Relaxed point defects in LiGdO2 (Pnma)

Each is one defect in a periodic cell, named by the atoms that it adds and removes. Nearby atoms may have rearranged, and its site needn't be the most stable one. Unless it was free, the lattice is the bulk crystal's, which may come from another functional.

One interstitial O atom (Gd8Li8O17), relaxed in r2SCAN with the lattice free:
33
Lattice="-11.3858 0 -5.3558 11.3794 -3.4445 0.0136 -22.7588 0 -0.0271" pbc="T T T"
Gd -18.663 -2.595 -5.155
Gd -7.284 -2.609 -5.141
Li -21.9 -2.755 -4.982
Li -10.521 -2.448 -4.968
O -14.755 -2.606 -4.368
O -3.376 -2.597 -4.354
O -17.392 -0.879 -4.17
O -11.639 -0.879 -4.083
O -5.986 -0.879 -4.102
O -23.079 -0.879 -4.031
O -20.42 -2.572 -3.73
O -9.041 -2.631 -3.717
Li -16.277 -2.723 -3.266
Li -4.897 -2.48 -3.252
Gd -12.956 -2.597 -2.998
Gd -1.577 -2.606 -2.984
Gd -21.248 -0.879 -2.564
Gd -9.776 -0.879 -2.482
Li -17.547 -0.879 -2.306
Li -6.453 -0.879 -2.214
O -13.664 -0.879 -1.696
O -2.314 -0.879 -1.693
O -11.116 -2.563 -1.451
O -16.717 -2.599 -1.405
O -5.338 -2.604 -1.392
O 0.263 -2.64 -1.437
O -19.137 -0.879 -1.439
O -7.992 -0.879 -1.088
Li -12.077 -0.879 -0.577
Li -0.782 -0.879 -0.576
O -20.192 -0.879 -0.412
Gd -15.414 -0.879 -0.339
Gd -4.079 -0.879 -0.305
